Relaxed structures: amorphous C31H29Si25N15 at 2.686 g/cm³

A learned potential made each cell by melting and quenching, and DFT then relaxed it at 0 K.

A cell of the glass, at a fixed density (C39H37N19Si32), relaxed in r2SCAN+rVV10:
127
Lattice="10.1081 0 0 0 10.1081 0 0 0 10.1081" pbc="T T T"
Si 4.525 0.664 0.008
N 6.109 6.873 0.116
H 2.65 8.243 0.323
H 8.07 3.767 0.353
N 0.251 5.782 0.376
C 0.921 9.899 0.441
C 8.86 1.531 0.538
H 8.067 8.63 0.465
C 0.149 8.658 0.479
N 5.428 9.377 0.514
H 8.04 2.239 0.574
C 3.814 3.542 0.55
C 2.228 3.693 0.558
H 9.771 2.058 0.818
C 7.661 4.673 0.813
Si 1.898 5.506 0.856
Si 4.676 6.369 0.958
C 8.89 9.025 1.039
H 2.115 1.274 1.124
C 4.171 2.136 1.126
H 0.634 7.94 1.159
C 1.91 0.215 1.274
H 1.75 3.071 1.317
H 7.413 0.366 1.44
H 5.244 2.174 1.355
C 8.511 0.391 1.46
C 4.705 4.549 1.508
Si 9.202 5.292 1.556
H 6.75 2.617 2.013
H 9.702 3.983 2.026
Si 6.496 4.073 2.101
C 2.793 9.679 2.078
Si 5.597 8.809 2.184
N 4.536 7.425 2.276
H 4.14 4.754 2.415
C 3.522 1.978 2.526
N 2.163 6.179 2.492
H 2.493 2.305 2.559
Si 2.928 7.887 2.679
Si 8.82 8.254 2.66
H 0.706 3.69 2.838
C 9.222 6.488 2.887
C 3.607 0.534 2.962
C 5.001 0.111 3.106
H 9.089 2.987 3.239
H 0.145 6.487 3.242
H 0.763 9.471 3.245
C 7.118 8.624 3.266
Si 8.782 0.647 3.361
N 1.288 3.687 3.672
C 9.91 9.335 3.746
C 5.991 0.766 3.784
C 6.987 4.634 3.839
Si 4.402 2.906 3.888
Si 2.213 5.093 3.867
C 7.21 10.032 4.004
C 9.018 2.338 4.126
Si 8.057 6.111 4.218
H 5.88 7.069 4.173
H 6.032 4.963 4.275
N 2.701 8.409 4.272
C 5.897 2.096 4.383
N 3.752 4.417 4.443
C 6.848 7.554 4.367
Si 3.028 10.098 4.667
Si 7.418 3.084 4.818
Si 0.606 2.623 4.891
H 0.493 7.765 4.96
C 10.09 8.708 5.132
N 1.795 6.014 5.283
H 5.157 0.376 5.527
C 7.351 9.707 5.51
C 1.646 1.118 5.62
Si 2.746 7.416 5.612
H 9.155 8.384 5.593
H 3.251 2.532 5.734
N 9.001 5.909 5.669
C 6.848 8.297 5.686
H 8.361 9.916 5.888
Si 4.005 5.098 6.014
N 4.296 6.771 5.966
C 4.33 9.923 5.955
H 6.765 0.324 6.083
H 5.333 4.23 6.193
Si 0.458 5.567 6.278
C 0.656 3.681 6.433
H 6.498 6.022 6.406
Si 5.237 8.27 6.37
Si 0.994 9.599 6.404
C 2.588 2.051 6.495
C 7.675 3.642 6.658
Si 7.8 5.529 6.812
N 2.327 8.464 6.857
H 6.166 1.343 7.031
Si 3.904 1.023 7.255
C 1.962 3.261 7.25
H 9.234 1.537 7.42
Si 9.263 3.019 7.367
Si 6.063 3.521 7.435
C 3.014 4.42 7.449
H 7.575 8.465 7.483
C 5.468 1.856 7.705
H 2.391 5.3 7.679
N 0.558 6.375 7.857
N 0.477 9.577 8.028
N 4.98 8.329 8.076
Si 3.332 8.649 8.279
N 8.159 5.814 8.467
C 7.685 8.767 8.536
N 5.678 4.662 8.648
H 7.993 9.809 8.579
N 3.25 0.282 8.772
N 9.828 3.656 8.901
Si 9.764 5.385 8.943
Si 0.765 7.942 8.87
H 8.513 8.181 8.913
Si 1.267 0.605 9.06
C 5.885 1.545 9.145
Si 1.319 2.948 9.059
Si 3.978 4.634 9.064
H 6.791 0.946 9.153
Si 6.089 8.377 9.367
C 2.565 7.619 9.53
H 8.955 1.211 9.606
Si 6.887 5.532 9.551
H 6.133 2.449 9.712
C 3.219 6.225 9.902

A cell of the glass, at a fixed density (C40H37N19Si32), relaxed in r2SCAN+rVV10:
128
Lattice="10.1323 0 0 0 10.1323 0 0 0 10.1323" pbc="T T T"
Si 4.258 8.692 0.013
Si 0.265 1.583 0.097
H 0.583 6.339 0.086
H 8.792 8.071 0.397
C 8.477 1.786 0.621
N 3.723 7.156 0.647
H 1.343 9.168 0.636
C 8.103 4.867 0.655
Si 6.45 5.455 0.72
C 7.799 0.421 0.934
H 1.442 7.475 0.971
C 0.754 8.318 0.972
H 8.539 9.753 0.987
Si 2.938 1.203 1.136
N 5.811 3.914 1.144
C 0.844 4.509 1.219
H 1.619 5.239 1.444
N 3.703 9.696 1.429
Si 4.172 3.843 1.452
H 7.448 8.087 1.474
N 1.27 1.079 1.55
Si 7.337 3.223 1.626
H 2.846 9.129 1.57
H 1.193 3.577 1.667
Si 9.342 4.978 1.936
N 3.713 2.333 2.081
C 6.023 6.599 2.134
C 6.623 7.9 2.145
Si 4.159 6.614 2.237
H 9.343 8.776 2.243
C 0.274 8.567 2.399
Si 6.999 0.44 2.614
N 3.67 5.019 2.622
H 9.367 0.678 2.9
C 9.206 6.5 2.926
Si 0.595 0.209 2.992
C 8.396 3.802 3.043
C 6.212 8.966 3.049
C 6.269 2.06 3.075
Si 4.406 9.241 3.149
H 1.174 5.119 3.164
C 0.094 7.346 3.291
N 3.526 7.782 3.342
H 5.725 4.896 3.531
C 6.29 5.829 3.486
Si 4.508 1.95 3.575
C 8.571 2.547 3.719
H 0.885 3.496 3.718
C 7.521 1.673 3.836
H 9.573 2.195 3.909
Si 8.037 5.433 3.857
C 1.254 4.469 4.025
H 8.745 9.338 4.014
N 3.897 0.382 4.141
Si 3.084 4.481 4.177
C 0.815 7.182 4.585
N 3.71 2.965 4.735
C 6.212 6.623 4.677
Si 2.703 7.319 4.798
Si 6.81 8.283 4.821
C 0.968 0.15 4.905
C 8.527 8.946 5.01
H 10.051 3.078 5.332
Si 0.311 5.47 5.269
C 3.477 5.751 5.423
Si 2.747 0.062 5.45
H 9.218 1.088 5.533
H 6.145 3.035 5.517
C 8.632 5.232 5.507
H 8.238 9.867 5.523
Si 0.139 8.621 5.556
H 1.542 2.683 5.731
H 8.428 4.209 5.797
C 0.126 1.076 5.854
C 0.518 2.51 6.037
Si 5.251 6.05 6.047
N 2.979 8.561 5.958
H 5.181 9.645 6.117
H 8.302 5.935 6.272
C 5.932 8.884 6.335
Si 3.926 2.568 6.427
H 6.582 1.12 6.521
C 5.773 3.032 6.549
H 0.138 0.608 6.84
N 3.11 1.032 6.839
C 5.719 4.497 7.049
C 0.874 5.189 6.967
Si 2.676 5.168 6.964
H 6.67 9.37 6.966
C 5.354 7.654 7.066
C 6.586 1.929 7.26
H 7.631 2.217 7.343
N 0.339 8.273 7.26
H 7.898 4.276 7.374
N 3.139 3.609 7.512
Si 3.62 8.017 7.465
H 8.202 0.361 7.554
Si 0.209 3.513 7.556
Si 0.937 6.75 7.955
C 8.652 3.979 8.062
C 2.827 6.535 8.161
H 5.07 0.891 8.326
C 5.877 4.669 8.374
H 7.747 7.295 8.371
N 8.283 9.875 8.354
Si 2.536 0.488 8.458
C 6.017 1.366 8.575
Si 6.29 7.408 8.585
Si 9.857 9.246 8.591
H 8.21 3.246 8.726
N 3.357 9.152 8.751
N 0.836 0.392 8.943
H 6.135 3.786 8.947
Si 2.722 3.154 9.118
C 5.642 5.85 9.241
H 5.755 2.143 9.297
C 0.9 3.037 9.257
H 1.373 5.051 9.424
Si 9.126 5.138 9.388
Si 6.962 0.009 9.454
C 10.058 6.742 9.465
N 3.223 1.576 9.619
Si 3.812 5.927 9.557
H 8.131 2.069 9.747
N 5.924 8.736 9.689
C 0.64 4.379 9.863
C 9.773 8.096 10.049
N 3.416 4.336 10.126

A cell of the glass, at a fixed density (C39H37N19Si31), relaxed in r2SCAN+rVV10:
126
Lattice="10.0511 0 0 0 10.0511 0 0 0 10.0511" pbc="T T T"
H 8.312 0.032 0.08
H 6.521 8.789 0.107
C 8.328 2.182 0.194
Si 8.778 5.715 0.194
C 3.309 9.038 0.171
Si 2.869 1.844 0.29
H 3.692 4.214 0.338
C 2.227 0.079 0.357
H 6.779 0.738 0.359
H 9.461 4.432 0.432
N 7.087 5.3 0.388
C 1.905 6.508 0.52
H 1.236 5.634 0.567
C 1.314 2.788 0.745
H 5.497 0.238 0.768
H 1.494 3.859 0.815
Si 0.445 7.889 0.887
N 3.909 4.285 1.331
Si 4.958 2.785 1.429
N 9.209 6.847 1.372
H 7.289 8.869 1.479
C 4.95 6.867 1.631
Si 3.351 5.909 1.753
Si 4.269 8.58 1.757
C 5.454 10.001 1.815
Si 8.141 2.09 2.047
Si 1.524 0.287 2.076
C 1.08 2.152 2.139
N 6.728 3.246 2.064
N 0.326 9.093 2.17
Si 6.916 4.913 2.339
C 6.8 9.437 2.275
H 1.067 4.817 2.508
C 4.986 1.205 2.58
C 9.786 2.534 2.827
C 5.69 6.131 2.767
C 7.8 0.383 2.868
H 9.788 3.615 2.911
Si 9.449 6.377 3.032
H 6.622 8.666 3.033
N 8.366 5.078 3.339
C 1.087 5.579 3.304
Si 2.507 2.646 3.43
C 2.509 6.186 3.396
C 3.415 8.704 3.393
C 2.759 0.018 3.467
C 3.7 1.197 3.477
H 3.466 3.779 3.509
Si 9.254 9.342 3.5
C 5.796 1.359 3.807
C 2.492 7.624 3.948
H 1.477 7.998 3.851
C 7.073 1.05 4.008
H 3.076 5.569 4.096
C 5.67 6.53 4.12
N 8.979 7.702 4.067
H 4.292 8.78 4.053
H 0.917 4.975 4.206
H 5.29 7.519 4.296
H 2.162 0.069 4.39
H 6.1 3.935 4.387
Si 0.005 2.025 4.571
C 4.629 1.459 4.714
N 9.874 0.251 4.816
H 6.2 8.727 4.753
C 1.6 2.594 4.938
H 7.534 1.182 4.97
Si 8.35 4.429 4.971
H 2.671 7.602 5.021
H 4.503 2.478 5.092
C 6.536 4.438 5.262
C 6.153 5.908 5.265
N 8.877 2.888 5.494
H 1.897 5.908 5.659
Si 8.694 7.129 5.678
H 7.352 9.544 5.709
C 6.352 9.114 5.751
N 9.36 5.509 5.973
C 2.38 2.389 6.141
H 3.353 2.92 6.12
Si 5.148 0.411 6.154
H 3.519 5.6 6.272
C 6.928 6.748 6.285
Si 9.892 9.897 6.473
C 2.513 5.931 6.553
N 9.447 8.263 6.729
Si 6.109 3.435 6.802
C 6.351 8.034 6.807
H 3.277 7.986 6.962
H 5.314 7.823 7.097
Si 2.672 0.877 7.179
Si 8.795 2.618 7.155
H 4.757 3.907 7.188
H 7.081 6.125 7.175
H 1.548 7.763 7.162
N 8.767 0.903 7.278
C 5.987 1.608 7.25
C 2.519 7.287 7.275
N 3.964 9.793 7.261
N 1.21 0.116 7.498
Si 0.022 5.173 7.547
Si 1.931 3.277 7.65
C 1.865 5.076 7.656
H 7.861 4.764 7.802
H 4.82 6.015 7.808
C 7.513 3.746 7.943
Si 7.302 0.466 8.05
N 0.141 3.263 8.08
C 7.074 8.569 8.11
Si 8.906 7.934 8.327
N 3.079 2.13 8.536
Si 4.898 1.733 8.746
N 9.202 6.223 8.661
C 4.504 5.798 8.835
Si 2.672 6.299 8.847
H 4.569 4.715 8.933
Si 4.576 9.47 8.952
Si 0.794 0.105 9.206
C 6.106 8.302 9.279
N 9.961 8.683 9.473
Si 10.041 2.246 9.658
Si 7.117 3.518 9.747
C 7.664 0.855 9.816
N 5.562 2.842 9.832
H 2.819 8.152 9.842
Si 5.688 6.57 10.009

A cell of the glass, at a fixed density (C38H35N19Si31), relaxed in r2SCAN+rVV10:
123
Lattice="10.0225 0 0 0 10.0225 0 0 0 10.0225" pbc="T T T"
C 1.433 8.816 0.024
Si 5.76 8.588 0.145
Si 4.644 1.409 0.176
H 3.034 0.096 0.27
N 2.568 5.935 0.353
C 7.566 8.204 0.408
H 2.133 2.447 0.47
Si 7.13 2.938 0.56
C 7.853 6.704 0.556
H 3.622 8.206 0.635
Si 6.741 5.308 0.763
N 7.993 1.403 0.89
H 0.018 7.435 0.876
H 0.017 0.218 1.065
N 5.477 2.604 1.112
N 5.054 5.336 1.098
C 3.617 0.255 1.183
H 7.989 8.726 1.271
C 4.26 8.84 1.26
Si 9.666 4.22 1.446
H 8.56 6.585 1.372
C 7.803 4.104 1.755
Si 1.213 9.421 1.77
N 0.311 2.683 1.914
Si 9.35 1.297 1.958
Si 4.666 3.89 2.024
Si 2.256 5.488 2.007
N 2.952 3.843 2.202
C 2.534 0.686 2.252
N 0.569 5.333 2.375
H 5.902 0.021 2.611
Si 1.913 2.528 2.686
H 8.466 7.831 2.812
Si 4.13 7.856 2.778
H 7.386 9.164 2.861
C 2.881 6.727 3.136
H 7.526 6.076 3.17
H 2.845 0.356 3.254
H 6.218 7.226 3.308
C 0.204 8.927 3.347
C 6.428 9.383 3.304
H 7.381 1.596 3.516
Si 7.193 3.944 3.492
N 5.414 4.163 3.545
C 9.677 0.358 3.58
C 9.217 7.802 3.599
Si 9.774 6.046 3.72
C 5.675 8.115 3.682
H 4.683 0.663 3.793
C 7.997 5.482 3.986
H 1.047 8.791 4.041
H 8.737 0.251 4.119
H 4.158 2.225 4.244
H 6.624 9.939 4.209
C 7.437 2.337 4.318
N 1.609 2.644 4.389
C 4.552 1.292 4.669
H 7.393 8.151 4.739
H 8.42 2.3 4.787
Si 2.408 6.501 4.827
H 5.615 7.948 4.755
Si 0.776 1.16 4.939
C 8.328 7.683 4.993
N 0.774 6.058 5.11
Si 4.948 4.648 5.152
H 3.803 8.391 5.222
C 7.942 6.187 5.251
H 5.495 5.993 5.365
C 2.231 0.237 5.455
C 3.567 0.729 5.641
Si 6.131 1.839 5.571
N 3.182 5.005 5.584
Si 2.19 3.419 5.853
C 3.052 7.938 5.874
H 9.939 8.314 6.142
N 9.627 1.311 6.218
C 8.867 8.36 6.218
C 2.069 9.037 6.195
C 5.518 3.371 6.43
C 7.841 5.484 6.466
N 6.809 0.514 6.56
N 0.667 3.788 6.611
Si 8.508 0.101 6.724
Si 0.343 5.475 6.691
H 5.839 7.377 6.913
C 4.016 0.667 6.957
C 3.729 7.496 7.175
Si 3.23 5.743 7.288
C 1.254 8.887 7.265
Si 6.579 4.563 7.409
Si 9.972 2.488 7.459
Si 3.982 3.04 7.479
C 8.795 6.088 7.472
H 7.377 7.582 7.5
C 8.473 7.578 7.488
Si 5.468 9.838 7.517
H 1.148 7.876 7.624
C 5.13 7.897 7.574
N 1.602 5.927 7.785
H 8.669 2.937 7.957
H 3.106 7.929 7.965
C 3.262 0.58 8.213
N 4.037 4.694 8.336
N 8.68 0.013 8.481
Si 1.571 0.078 8.545
H 7.104 2.082 8.729
C 0.921 1.795 8.889
C 3.513 1.957 8.885
H 6.16 6.612 8.87
C 5.266 7.248 9.004
Si 8.85 8.409 9.068
H 2.118 3.605 9.228
C 7.104 4.258 9.213
Si 8.541 5.408 9.172
N 5.852 0.188 9.369
Si 7.525 0.823 9.367
C 2.162 2.533 9.414
Si 1.143 6.058 9.431
H 0.168 1.839 9.677
Si 4.17 5.767 9.694
N 10.002 4.801 9.849
C 0.354 7.723 9.892
H 2.396 8.338 9.882

A cell of the glass, at a fixed density (C39H36N18Si31), relaxed in r2SCAN+rVV10:
124
Lattice="10.0204 0 0 0 10.0204 0 0 0 10.0204" pbc="T T T"
N 9.772 0.059 0.013
N 3.847 6.672 0.129
H 4.126 9.888 0.412
H 5.739 4.443 0.508
Si 9.808 8.396 0.458
H 0.87 4.952 0.74
H 4.114 3.517 0.769
N 1.244 7.453 0.768
C 6.788 0.631 0.871
C 1.715 2.05 0.932
Si 7.397 2.361 1.056
Si 0.186 1.197 1.218
H 7.34 9.811 1.29
H 5.847 0.705 1.397
H 8.768 8.018 1.424
N 9.082 2.545 1.469
N 8.192 5.243 1.572
C 3.846 3.989 1.724
Si 4.178 5.81 1.654
H 5.026 8.96 1.655
H 3.843 1.084 1.826
C 1.004 4.826 1.803
Si 2.124 3.408 2.049
Si 9.42 4.161 2.156
Si 1.455 6.52 2.228
N 6.525 3.212 2.329
N 5.736 6.058 2.323
H 2.462 9.066 2.283
N 0.17 0 2.483
Si 6.949 4.875 2.699
C 5.008 8.943 2.75
C 4.232 1.272 2.831
N 3.099 6.478 2.811
H 9.27 9.79 2.839
Si 4.906 3.013 2.893
H 6.284 0.601 2.964
H 3.98 8.673 2.988
H 7.891 0.777 3.134
Si 1.303 8.99 3.177
C 5.296 0.312 3.29
Si 5.962 7.498 3.319
H 7.423 7.69 3.277
N 0.645 7.41 3.413
H 9.137 1.785 3.731
H 0.782 2.26 3.723
C 1.809 2.635 3.721
C 9.312 4.274 4.024
Si 2.848 1.204 4.074
C 8.301 1.192 4.055
H 8.22 6.053 4.218
C 7.986 4.996 4.336
H 7.537 1.881 4.408
H 9.179 3.271 4.402
Si 3.635 6.186 4.442
C 4.958 3.709 4.633
H 5.706 4.519 4.573
H 8.347 7.359 4.744
C 1.863 9.732 4.748
N 5.169 6.897 4.752
C 0.452 4.869 4.905
C 8.725 0.125 4.976
C 3.687 4.477 5.032
Si 0.848 6.69 4.977
Si 5.543 0.555 5.11
Si 1.982 3.747 5.145
C 7.854 9.153 5.394
N 2.487 6.819 5.548
C 6.476 9.169 5.508
C 3.775 0.59 5.635
C 8.435 7.813 5.731
C 2.92 9.47 5.702
Si 0.239 9.63 5.704
C 7.642 4.751 5.776
Si 5.902 2.668 5.946
H 8.37 2.708 5.877
H 10.004 4.83 5.894
C 9.932 7.786 6.034
H 3.868 4.8 6.073
Si 5.827 7.641 6.137
C 7.607 3.346 6.327
C 7.466 5.689 6.715
C 7.511 7.13 6.713
C 2.076 2.813 6.772
Si 3.07 7.853 6.782
Si 3.479 1.582 7.127
H 1.117 2.36 7.051
H 7.223 9.967 7.161
H 0.327 4.294 7.397
N 4.645 7.487 7.408
N 0.397 9.891 7.404
H 0.045 5.982 7.497
C 4.968 2.651 7.592
H 7.116 5.291 7.652
Si 0.431 8.181 7.715
C 4.544 4.083 7.853
Si 2.754 3.942 8.1
C 0.232 5.11 8.114
N 2.042 7.799 8.136
Si 8.151 3.317 8.151
C 7.508 9.799 8.197
N 9.372 2.15 8.285
Si 7.718 7.963 8.376
Si 9.223 0.486 8.459
C 3.183 0.577 8.637
C 5.289 4.896 8.626
H 2.278 9.997 8.573
H 0.149 2.478 8.825
C 1.594 5.171 8.834
C 5.677 2.156 8.855
Si 5.095 6.667 8.918
N 9.342 7.742 8.931
C 9.036 4.767 8.957
Si 6.109 0.403 9.204
H 4.13 8.763 9.167
C 6.806 3.037 9.387
C 4.312 9.805 9.355
Si 2.216 6.8 9.517
N 6.733 7.078 9.48
Si 2.707 2.083 9.575
H 4.844 2.236 9.637
C 6.309 4.432 9.591
H 1.488 4.455 9.65
H 9.422 4.135 9.77
Si 7.692 5.613 9.96

A cell of the glass, at a fixed density (C39H37N19Si32), relaxed in r2SCAN+rVV10:
127
Lattice="10.1081 0 0 0 10.1081 0 0 0 10.1081" pbc="T T T"
C 6.011 10.102 0.139
C 2 10.07 0.243
Si 5.766 1.792 0.349
H 8.551 3.459 0.41
H 7.81 8.592 0.546
C 0.873 4.675 0.622
H 5.18 9.555 0.61
H 5.47 4.256 0.66
Si 8.895 7.626 0.664
H 6.914 9.868 0.702
C 8.126 5.946 0.839
C 1.087 5.975 0.867
H 7.096 6.22 1.011
H 3.781 6.261 0.979
Si 3.1 1.438 1.127
C 4.865 6.242 1.103
C 1.348 2.104 1.226
H 3.309 7.945 1.406
H 8.995 0.483 1.547
C 8.726 3.522 1.475
H 3.237 4.076 1.599
C 5.212 4.834 1.552
Si 0.434 3.454 1.839
Si 1.375 9.333 1.803
H 0.995 1.349 1.932
C 8.49 4.966 1.932
H 5.087 6.957 1.9
N 6.098 2.113 2.035
C 9.957 8.216 2.048
H 6.105 4.815 2.173
C 4.085 4.147 2.295
C 2.695 8.113 2.282
Si 1.215 6.935 2.401
Si 7.758 2.34 2.484
H 9.368 5.327 2.48
C 8.695 0.757 2.563
H 7.723 4.962 2.702
H 1.189 0.144 2.895
H 4.302 0.122 2.937
Si 4.579 2.465 2.936
H 8.084 6.57 3.036
H 9.619 1.088 3.067
C 8.877 8.494 3.1
C 8.213 9.663 3.302
H 4.525 7.726 3.394
N 0.666 3.688 3.513
H 3.794 5.931 3.47
C 3.603 8.296 3.526
C 3.623 4.855 3.564
H 3.313 2.134 3.715
H 6.039 6.131 3.661
C 8.382 7.275 3.791
C 3.987 9.767 3.877
H 1.511 1.406 3.972
N 8.014 3.116 4.016
C 1.212 6.353 4.106
Si 1.909 4.664 4.202
Si 2.405 0.425 4.58
N 5.288 2.859 4.605
Si 9.567 3.428 4.679
C 6.346 6.234 4.706
C 7.305 7.362 4.785
Si 2.405 7.602 4.762
Si 7.034 9.801 4.768
H 6.819 5.266 4.927
Si 9.703 6.448 4.941
N 1.503 9.085 4.967
C 5.078 9.918 4.982
Si 6.87 2.67 5.183
Si 4.22 4.087 5.266
H 4.978 8.977 5.526
N 7.436 1.114 5.642
N 9.337 4.873 5.612
N 0.008 2.237 5.823
C 7.461 8.32 5.763
C 2.378 4.019 5.881
Si 4.973 6.239 5.991
N 2.794 1.181 6.087
C 3.176 6.875 6.278
N 9.915 7.466 6.298
Si 0.715 8.886 6.437
Si 4.475 0.949 6.516
Si 1.639 2.434 6.524
Si 8.885 1.246 6.566
N 7.133 3.559 6.625
C 6.823 8.358 7.028
Si 8.481 4.481 7.073
Si 2.412 5.397 7.131
C 5.618 7.65 7.085
N 9.712 9.959 7.079
C 3.305 8.061 7.151
N 4.65 2.536 7.358
H 2.397 9.94 7.422
C 4.554 8.433 7.541
H 7.211 6.45 7.629
C 2.164 8.879 7.59
N 8.073 5.948 7.81
Si 9.534 6.76 7.769
Si 6.081 3.282 7.941
C 4.819 9.818 8.045
C 0.885 5.729 8.121
C 7.179 9.244 8.158
C 1.652 2.532 8.421
N 9.186 3.611 8.419
H 5.908 4.606 8.487
H 4.452 5.209 8.509
Si 8.421 2.062 8.639
Si 3.471 2.961 8.642
C 3.455 4.813 8.58
Si 8.983 9.536 8.587
H 4.043 0.075 8.729
C 6.097 9.76 8.82
Si 0.639 4.085 8.942
N 9.689 7.923 9.142
N 6.834 2.404 9.226
H 4.753 6.923 9.18
Si 2.578 8.693 9.379
N 9.339 0.857 9.549
H 3.066 5.181 9.533
H 6.162 5.959 9.485
Si 1.25 6.942 9.458
Si 0.938 1.308 9.731
H 3.915 8.352 9.823
C 5.51 6.711 9.913
N 4.132 2.21 10.026
H 8.128 5.467 9.969
H 6.097 7.618 10.029
